Relaxed structures: R-3m Sb2Te3(0001) on Pmn21 Cu2CdGeS4(010)

6 cells of Sb2Te3(0001) on 2 of Cu2CdGeS4(010), with [10-10] along [100]; the film is strained by +3.4% and −2.2% in the plane and −0.5% along its normal. The learned potential PET-MAD placed the film on the substrate, for up to three pairs of terminations. DFT then relaxed up to 6 Å on each side of the interface, with the rest of the substrate held and the rest of the film rigid, and the same atoms of each slab alone.

The interface (16 Cd, 32 Cu, 16 Ge, 64 S, 36 Sb and 54 Te atoms), relaxed in r2SCAN+rVV10:
218
Lattice="0 7.665 0 -12.5565 0 0 0 0 69.12" pbc="T T F"
S -11.72 1.771 7.126
S -5.442 1.771 7.126
S -11.716 5.896 7.129
S -5.438 5.896 7.129
Cu -9.647 1.886 7.873
Cu -3.368 1.886 7.873
Cu -9.644 5.775 7.877
Cu -3.366 5.775 7.877
S -8.484 7.663 7.986
S -2.206 7.663 7.986
Ge -12.503 0 8.214
Ge -6.225 0 8.214
Cd -12.449 3.834 8.39
Cd -6.17 3.834 8.39
S -8.747 3.831 8.482
S -2.468 3.831 8.482
S -11.927 0.004 10.413
S -5.648 0.004 10.413
Cd -9.377 7.664 10.417
Cd -3.099 7.664 10.417
Ge -9.383 3.832 10.638
Ge -3.105 3.832 10.638
S -11.614 3.834 10.8
S -5.336 3.834 10.8
Cu -12.527 1.886 11.548
Cu -6.249 1.886 11.548
Cu -12.528 5.787 11.546
Cu -6.25 5.787 11.546
S -8.525 2.065 11.686
S -2.246 2.065 11.686
S -8.525 5.601 11.686
S -2.246 5.601 11.686
S -11.664 1.768 13.68
S -5.385 1.768 13.68
S -11.664 5.897 13.68
S -5.385 5.897 13.68
Cu -9.395 1.925 13.818
Cu -3.117 1.925 13.818
Cu -9.395 5.74 13.818
Cu -3.117 5.74 13.818
S -8.455 0 14.598
S -2.177 0 14.598
Ge -12.494 0 14.774
Ge -6.216 0 14.774
Cd -12.51 3.833 14.913
S -8.772 3.833 14.933
Cd -6.231 3.833 14.913
S -2.494 3.833 14.933
S -11.911 0 16.942
S -5.633 0 16.942
Cd -9.371 0 16.961
Cd -3.092 0 16.961
Ge -9.355 3.833 17.1
Ge -3.076 3.833 17.1
S -11.594 3.833 17.276
S -5.316 3.833 17.276
Cu -12.534 1.908 18.057
Cu -6.256 1.908 18.057
Cu -12.534 5.757 18.057
Cu -6.256 5.757 18.057
S -8.525 2.065 18.195
S -2.246 2.065 18.195
S -8.525 5.601 18.195
S -2.246 5.601 18.195
S -11.664 1.768 20.189
S -5.385 1.768 20.189
S -11.664 5.897 20.189
S -5.385 5.897 20.189
Cu -9.395 1.925 20.327
Cu -3.117 1.925 20.327
Cu -9.395 5.74 20.327
Cu -3.117 5.74 20.327
S -8.455 0 21.107
S -2.177 0 21.107
Ge -12.494 0 21.283
Ge -6.216 0 21.283
Cd -12.51 3.833 21.423
S -8.772 3.833 21.442
Cd -6.231 3.833 21.423
S -2.494 3.833 21.442
S -11.911 0 23.451
Cd -9.371 0 23.47
S -5.633 0 23.451
Cd -3.092 0 23.47
Ge -9.355 3.833 23.609
Ge -3.076 3.833 23.609
S -11.594 3.833 23.786
S -5.316 3.833 23.786
Cu -12.534 1.908 24.566
Cu -6.256 1.908 24.566
Cu -12.534 5.757 24.566
Cu -6.256 5.757 24.566
S -8.525 2.065 24.704
S -2.246 2.065 24.704
S -8.525 5.601 24.704
S -2.246 5.601 24.704
S -11.671 1.795 26.698
S -5.402 1.794 26.707
S -11.672 5.886 26.698
S -5.401 5.887 26.708
Cu -9.399 1.94 26.831
Cu -3.13 1.938 26.827
Cu -9.401 5.745 26.827
Cu -3.128 5.74 26.827
S -8.478 0.008 27.599
S -2.185 0.007 27.565
Ge -12.508 0.009 27.749
Ge -6.243 0.008 27.759
S -8.796 3.845 27.937
S -2.529 3.839 27.936
Cd -12.545 3.841 27.965
Cd -6.256 3.841 27.99
S -11.877 0.012 29.918
S -5.626 0.015 29.934
Cd -3.075 0.038 29.939
Cd -9.32 0.025 29.999
Ge -9.354 3.854 30.123
Ge -3.068 3.858 30.126
S -11.617 3.838 30.36
S -5.327 3.854 30.394
Cu -6.468 1.974 30.597
Cu -0.187 1.952 30.59
Cu -6.479 5.727 30.608
Cu -0.175 5.725 30.571
S -8.584 2.093 31.229
S -2.301 2.069 31.2
S -8.596 5.618 31.238
S -2.293 5.657 31.17
Te -4.574 0.08 34.04
Te -0.355 0.076 34.031
Te -8.734 0.081 34.129
Te -10.843 3.903 34.088
Te -6.629 3.911 34.096
Te -2.471 3.918 34.178
Sb -2.465 6.443 35.743
Sb -8.739 2.611 35.772
Sb -4.563 2.598 35.795
Sb -0.361 2.595 35.792
Sb -10.84 6.421 35.763
Sb -6.635 6.43 35.767
Te -10.827 1.26 37.75
Te -8.743 5.111 37.741
Te -4.546 5.098 37.741
Te -0.378 5.099 37.734
Te -6.657 1.259 37.76
Te -2.46 1.275 37.763
Sb -10.834 3.737 39.727
Sb -6.649 3.737 39.727
Sb -2.463 3.737 39.727
Sb -8.741 7.57 39.727
Sb -4.556 7.57 39.727
Sb -0.37 7.57 39.727
Te -8.742 2.446 41.416
Te -4.556 2.446 41.416
Te -0.37 2.446 41.416
Te -10.834 6.278 41.416
Te -6.649 6.278 41.416
Te -2.463 6.278 41.416
Te -10.834 1.268 44.433
Te -6.648 1.268 44.433
Te -2.463 1.268 44.433
Te -8.741 5.101 44.433
Te -4.555 5.101 44.433
Te -0.37 5.101 44.433
Sb -10.834 3.805 46.122
Sb -6.648 3.805 46.122
Sb -2.463 3.805 46.122
Sb -8.741 7.638 46.122
Sb -4.555 7.638 46.122
Sb -0.37 7.638 46.122
Te -8.741 2.495 48.085
Te -4.556 2.495 48.085
Te -0.37 2.495 48.085
Te -10.834 6.328 48.085
Te -6.649 6.328 48.085
Te -2.463 6.328 48.085
Sb -10.834 1.183 50.048
Sb -6.649 1.183 50.048
Sb -2.463 1.183 50.048
Sb -8.741 5.015 50.048
Sb -4.556 5.015 50.048
Sb -0.37 5.015 50.048
Te -10.834 3.723 51.737
Te -6.649 3.723 51.737
Te -2.463 3.723 51.737
Te -8.742 7.556 51.737
Te -4.556 7.556 51.737
Te -0.37 7.556 51.737
Te -8.741 2.546 54.755
Te -4.555 2.546 54.755
Te -0.37 2.546 54.755
Te -10.834 6.378 54.755
Te -6.648 6.378 54.755
Te -2.463 6.378 54.755
Sb -10.834 1.25 56.444
Sb -6.648 1.25 56.444
Sb -2.463 1.25 56.444
Sb -8.741 5.082 56.444
Sb -4.555 5.082 56.444
Sb -0.37 5.082 56.444
Te -10.833 3.731 58.395
Te -6.647 3.731 58.395
Te -2.462 3.731 58.395
Te -8.74 7.563 58.395
Te -4.555 7.563 58.395
Te -0.369 7.563 58.395
Sb -8.736 2.386 60.361
Sb -4.551 2.386 60.361
Sb -0.365 2.386 60.361
Sb -10.829 6.219 60.361
Sb -6.644 6.219 60.361
Sb -2.458 6.219 60.361
Te -10.827 1.07 62.041
Te -6.642 1.07 62.041
Te -2.456 1.07 62.041
Te -8.735 4.902 62.041
Te -4.549 4.902 62.041
Te -0.363 4.902 62.041

The strained slab of R-3m Sb2Te3(0001) alone (36 Sb and 54 Te atoms), relaxed in r2SCAN+rVV10:
90
Lattice="0 7.665 0 -12.5565 0 0 0 0 40.96" pbc="T T F"
Te -8.744 0.096 6.521
Te -4.559 0.096 6.521
Te -0.373 0.096 6.521
Te -10.837 3.929 6.521
Te -6.651 3.929 6.521
Te -2.466 3.929 6.521
Sb -8.742 2.616 8.203
Sb -4.557 2.616 8.203
Sb -0.371 2.616 8.203
Sb -10.835 6.449 8.203
Sb -6.649 6.449 8.203
Sb -2.464 6.449 8.203
Te -10.837 1.277 10.167
Te -6.652 1.277 10.167
Te -2.466 1.277 10.167
Te -8.745 5.109 10.167
Te -4.559 5.109 10.167
Te -0.374 5.109 10.167
Sb -10.839 3.742 12.124
Sb -6.654 3.742 12.124
Sb -2.468 3.742 12.124
Sb -8.746 7.575 12.124
Sb -4.561 7.575 12.124
Sb -0.375 7.575 12.124
Te -8.746 2.45 13.813
Te -4.561 2.45 13.813
Te -0.375 2.45 13.813
Te -10.839 6.283 13.813
Te -6.654 6.283 13.813
Te -2.468 6.283 13.813
Te -10.838 1.273 16.831
Te -6.653 1.273 16.831
Te -2.467 1.273 16.831
Te -8.746 5.105 16.831
Te -4.56 5.105 16.831
Te -0.375 5.105 16.831
Sb -10.838 3.81 18.519
Sb -6.653 3.81 18.519
Sb -2.467 3.81 18.519
Sb -8.746 7.642 18.519
Sb -4.56 7.642 18.519
Sb -0.375 7.642 18.519
Te -8.746 2.5 20.482
Te -4.561 2.5 20.482
Te -0.375 2.5 20.482
Te -10.839 6.332 20.482
Te -6.653 6.332 20.482
Te -2.468 6.332 20.482
Sb -10.839 1.187 22.446
Sb -6.654 1.187 22.446
Sb -2.468 1.187 22.446
Sb -8.746 5.02 22.446
Sb -4.561 5.02 22.446
Sb -0.375 5.02 22.446
Te -10.839 3.728 24.135
Te -6.654 3.728 24.135
Te -2.468 3.728 24.135
Te -8.746 7.56 24.135
Te -4.561 7.56 24.135
Te -0.375 7.56 24.135
Te -8.746 2.55 27.152
Te -4.56 2.55 27.152
Te -0.375 2.55 27.152
Te -10.838 6.383 27.152
Te -6.653 6.383 27.152
Te -2.467 6.383 27.152
Sb -10.838 1.255 28.841
Sb -6.653 1.255 28.841
Sb -2.467 1.255 28.841
Sb -8.746 5.087 28.841
Sb -4.56 5.087 28.841
Sb -0.375 5.087 28.841
Te -10.838 3.735 30.792
Te -6.652 3.735 30.792
Te -2.467 3.735 30.792
Te -8.745 7.568 30.792
Te -4.559 7.568 30.792
Te -0.374 7.568 30.792
Sb -8.741 2.391 32.759
Sb -4.556 2.391 32.759
Sb -0.37 2.391 32.759
Sb -10.834 6.223 32.759
Sb -6.648 6.223 32.759
Sb -2.463 6.223 32.759
Te -10.832 1.074 34.438
Te -6.647 1.074 34.438
Te -2.461 1.074 34.438
Te -8.739 4.907 34.438
Te -4.554 4.907 34.438
Te -0.368 4.907 34.438
